Relaxed structures: ZnPSeS2

One point defect at a time was put into a sheet of ZnPSeS2: Se-on-P antisite; Se-on-S antisite. The perfect cell has 30 atoms. Its lattice was held, and the atoms relaxed.

A sheet of ZnPSeS2, relaxed in r2SCAN (our DFT code):
30
Lattice="8.999 -5.3226 0 0.1844 10.5805 0 0 0 16.4288" pbc="T T F"
Se 5.543 -0.897 6.493
Se 2.605 4.404 6.493
Se 8.666 4.383 6.493
S 8.56 -2.687 6.64
S 2.521 0.885 6.64
S 8.582 0.863 6.64
S 5.622 2.614 6.64
S 5.644 6.164 6.64
S 2.683 7.915 6.64
P 1.535 2.595 7.115
P 7.596 2.573 7.115
P 4.657 7.874 7.115
Zn 7.491 -4.431 8.214
Zn 1.508 -0.892 8.214
Zn 7.568 -0.913 8.214
Zn 4.553 0.87 8.214
Zn 4.63 4.388 8.214
Zn 1.615 6.171 8.214
P 4.526 -2.616 9.314
P 1.588 2.685 9.314
P 7.649 2.663 9.314
S 6.5 -2.657 9.789
S 3.539 -0.906 9.789
S 3.562 2.644 9.789
S 0.601 4.395 9.789
S 6.662 4.373 9.789
S 0.623 7.945 9.789
Se 0.518 0.875 9.936
Se 6.579 0.854 9.936
Se 3.64 6.155 9.936

A sheet of ZnPSeS2, relaxed in PBEsol (our DFT code):
30
Lattice="8.9009 -5.2645 0 0.1797 10.4606 0 0 0 16.4288" pbc="T T F"
Se 5.493 -0.87 6.49
Se 8.58 4.349 6.49
Se 2.586 4.372 6.49
S 8.435 -2.662 6.645
S 2.505 0.845 6.645
S 8.499 0.822 6.645
S 5.528 2.579 6.645
S 5.592 6.064 6.645
S 2.621 7.821 6.645
P 7.509 2.539 7.115
P 1.515 2.562 7.115
P 4.602 7.781 7.115
Zn 7.409 -4.382 8.214
Zn 1.492 -0.882 8.214
Zn 7.486 -0.905 8.214
Zn 4.502 0.86 8.214
Zn 4.579 4.336 8.214
Zn 1.595 6.101 8.214
P 4.479 -2.585 9.314
P 7.565 2.634 9.314
P 1.572 2.657 9.314
S 6.46 -2.625 9.784
S 3.489 -0.868 9.784
S 3.553 2.617 9.784
S 0.582 4.374 9.784
S 6.576 4.351 9.784
S 0.646 7.858 9.784
Se 0.501 0.847 9.939
Se 6.495 0.824 9.939
Se 3.588 6.066 9.939

A sheet of ZnPSeS2, relaxed in LDA (CP2K):
30
Lattice="8.812 -5.212 0 0.1817 10.3625 0 0 0 16.4288" pbc="T T F"
Se 5.441 -0.856 6.492
Se 2.564 4.335 6.492
Se 8.499 4.315 6.492
S 8.337 -2.638 6.659
S 2.484 0.824 6.659
S 8.42 0.803 6.659
S 5.46 2.554 6.659
S 5.543 5.995 6.659
S 2.584 7.745 6.659
P 1.497 2.531 7.122
P 7.432 2.511 7.122
P 4.556 7.702 7.122
Zn 7.337 -4.34 8.214
Zn 1.475 -0.872 8.214
Zn 7.41 -0.893 8.214
Zn 4.46 0.852 8.214
Zn 4.533 4.299 8.214
Zn 1.584 6.043 8.214
P 4.438 -2.552 9.307
P 1.561 2.64 9.307
P 7.496 2.619 9.307
S 6.41 -2.595 9.77
S 3.451 -0.844 9.77
S 3.533 2.597 9.77
S 0.574 4.347 9.77
S 6.509 4.327 9.77
S 0.656 7.788 9.77
Se 0.494 0.836 9.937
Se 6.43 0.816 9.937
Se 3.553 6.007 9.937

A neutral Se-on-P antisite in a sheet of ZnPSeS2, 30-atom cell, relaxed in r2SCAN (our DFT code) (doubtful: the cell, or its vacuum, may be too small for this result):
30
Lattice="8.999 -5.3226 0 0.1844 10.5805 0 0 0 16.4288" pbc="T T F"
Se 5.543 -0.896 6.547
S 8.693 1.031 6.464
S 5.716 2.792 6.464
Se 8.726 4.484 6.514
S 8.644 -2.734 6.576
S 2.44 0.936 6.576
Se 2.648 4.477 6.66
S 5.676 6.222 6.666
S 2.718 7.971 6.666
P 7.657 2.678 7.042
P 1.58 2.672 7.162
P 4.639 7.844 7.238
Zn 7.729 -0.847 7.656
Zn 4.534 1.043 7.656
Zn 7.412 -4.36 8.281
Zn 1.608 -0.927 8.281
Zn 4.673 4.174 8.509
Zn 1.407 6.106 8.509
P 7.676 2.71 9.268
P 4.624 7.817 9.453
S 8.854 -0.668 9.646
S 4.148 2.115 9.646
Se 1.647 2.785 9.552
S 6.744 4.415 9.823
S 0.621 8.037 9.823
Se 0.485 0.819 9.923
Se 6.6 0.89 9.914
Se 3.507 5.93 9.945
S 6.358 -2.847 9.987
S 3.441 -1.122 9.987

A neutral Se-on-P antisite in a sheet of ZnPSeS2, 30-atom cell, relaxed in PBEsol (our DFT code) (doubtful: the cell, or its vacuum, may be too small for this result):
30
Lattice="8.9009 -5.2645 0 0.1797 10.4606 0 0 0 16.4288" pbc="T T F"
Se 5.474 -0.902 6.52
S 8.609 0.988 6.474
S 5.62 2.756 6.474
Se 8.639 4.45 6.505
S 8.52 -2.723 6.592
S 2.41 0.891 6.592
Se 2.629 4.446 6.652
S 5.607 6.089 6.688
S 2.636 7.847 6.688
P 7.571 2.644 7.046
P 1.561 2.64 7.183
P 4.572 7.731 7.244
Zn 7.622 -0.848 7.685
Zn 4.487 1.006 7.685
Zn 7.357 -4.303 8.275
Zn 1.586 -0.889 8.275
Zn 4.637 4.149 8.467
Zn 1.402 6.062 8.467
P 7.593 2.681 9.268
P 4.572 7.729 9.455
Se 1.648 2.786 9.565
S 8.768 -0.652 9.653
S 4.106 2.106 9.653
S 6.666 4.396 9.825
S 0.641 7.959 9.825
Se 0.476 0.805 9.928
Se 6.505 0.842 9.872
S 6.329 -2.792 9.961
S 3.406 -1.063 9.961
Se 3.458 5.847 9.953

A neutral Se-on-P antisite in a sheet of ZnPSeS2, 30-atom cell, relaxed in LDA (CP2K) (doubtful: the cell, or its vacuum, may be too small for this result):
30
Lattice="8.812 -5.212 0 0.1817 10.3625 0 0 0 16.4288" pbc="T T F"
Se 5.421 -0.891 6.508
S 8.531 0.968 6.491
S 5.551 2.731 6.491
Se 8.557 4.412 6.505
S 8.422 -2.698 6.607
S 2.391 0.869 6.607
Se 2.608 4.41 6.657
S 5.557 6.019 6.703
S 2.598 7.769 6.703
P 7.493 2.613 7.052
P 1.543 2.609 7.185
P 4.528 7.655 7.245
Zn 7.539 -0.836 7.694
Zn 4.448 0.992 7.694
Zn 7.289 -4.262 8.271
Zn 1.566 -0.877 8.271
Zn 4.589 4.12 8.469
Zn 1.4 6.006 8.469
P 7.522 2.662 9.26
P 4.539 7.674 9.442
S 8.689 -0.641 9.648
S 4.065 2.094 9.648
Se 1.635 2.765 9.565
S 6.599 4.367 9.812
S 0.648 7.886 9.812
S 6.286 -2.749 9.937
S 3.375 -1.027 9.937
Se 0.464 0.785 9.929
Se 6.435 0.825 9.861
Se 3.429 5.798 9.954

A neutral Se-on-S antisite in a sheet of ZnPSeS2, 30-atom cell, relaxed in r2SCAN (our DFT code):
30
Lattice="8.999 -5.3226 0 0.1844 10.5805 0 0 0 16.4288" pbc="T T F"
Se 5.545 -0.899 6.482
Se 2.606 4.4 6.515
Se 8.671 4.381 6.477
S 8.566 -2.687 6.631
S 8.587 0.862 6.629
S 5.63 2.612 6.631
S 5.648 6.164 6.634
S 2.686 7.912 6.623
S 2.518 0.887 6.66
P 1.533 2.595 7.139
P 7.603 2.573 7.102
P 4.655 7.873 7.107
Zn 7.486 -4.424 8.191
Zn 7.562 -0.919 8.194
Zn 4.569 0.859 8.202
Zn 4.647 4.388 8.211
Zn 1.614 6.173 8.215
Zn 1.688 9.688 8.211
P 4.516 -2.613 9.307
P 1.526 2.687 9.345
P 7.662 2.665 9.302
S 6.486 -2.651 9.783
S 3.537 -0.899 9.773
S 0.544 4.405 9.785
S 6.686 4.377 9.783
S 0.64 7.948 9.772
Se 0.462 0.869 9.934
Se 6.607 0.856 9.938
Se 3.628 2.633 9.928
Se 3.644 6.152 9.927

A neutral Se-on-S antisite in a sheet of ZnPSeS2, 30-atom cell, relaxed in PBEsol (our DFT code):
30
Lattice="8.9009 -5.2645 0 0.1797 10.4606 0 0 0 16.4288" pbc="T T F"
Se 5.495 -0.874 6.474
Se 8.586 4.348 6.477
Se 2.586 4.37 6.513
S 8.444 -2.663 6.633
S 8.503 0.821 6.635
S 5.538 2.578 6.634
S 5.596 6.066 6.634
S 2.62 7.818 6.632
S 2.501 0.847 6.664
P 7.518 2.539 7.104
P 1.516 2.562 7.143
P 4.597 7.779 7.107
Zn 7.404 -4.372 8.191
Zn 1.488 -0.881 8.218
Zn 7.477 -0.914 8.191
Zn 4.52 0.848 8.191
Zn 4.599 4.339 8.201
Zn 1.592 6.099 8.223
P 4.467 -2.582 9.307
P 7.578 2.637 9.304
P 1.512 2.66 9.349
S 6.446 -2.618 9.776
S 3.491 -0.857 9.768
S 0.52 4.384 9.78
S 6.598 4.356 9.779
S 0.661 7.86 9.773
Se 0.442 0.841 9.937
Se 6.518 0.828 9.941
Se 3.621 2.605 9.926
Se 3.598 6.057 9.929

A neutral Se-on-S antisite in a sheet of ZnPSeS2, 30-atom cell, relaxed in LDA (CP2K):
30
Lattice="8.812 -5.212 0 0.1817 10.3625 0 0 0 16.4288" pbc="T T F"
Se 5.441 -0.863 6.471
Se 2.562 4.334 6.517
Se 8.508 4.312 6.48
S 8.349 -2.639 6.645
S 5.472 2.552 6.647
S 5.547 5.998 6.644
S 2.58 7.741 6.65
S 2.48 0.825 6.681
S 8.426 0.802 6.651
P 7.443 2.511 7.111
P 4.548 7.701 7.112
P 1.499 2.532 7.152
Zn 7.332 -4.329 8.183
Zn 1.472 -0.87 8.228
Zn 7.399 -0.902 8.183
Zn 4.481 0.84 8.186
Zn 4.555 4.303 8.193
Zn 1.582 6.039 8.235
P 4.427 -2.549 9.298
P 1.498 2.644 9.345
P 7.508 2.622 9.298
S 6.396 -2.587 9.758
S 3.457 -0.832 9.754
S 6.533 4.333 9.763
S 0.507 4.357 9.766
S 0.67 7.79 9.763
Se 0.432 0.832 9.937
Se 6.452 0.819 9.937
Se 3.602 2.586 9.918
Se 3.568 5.995 9.926
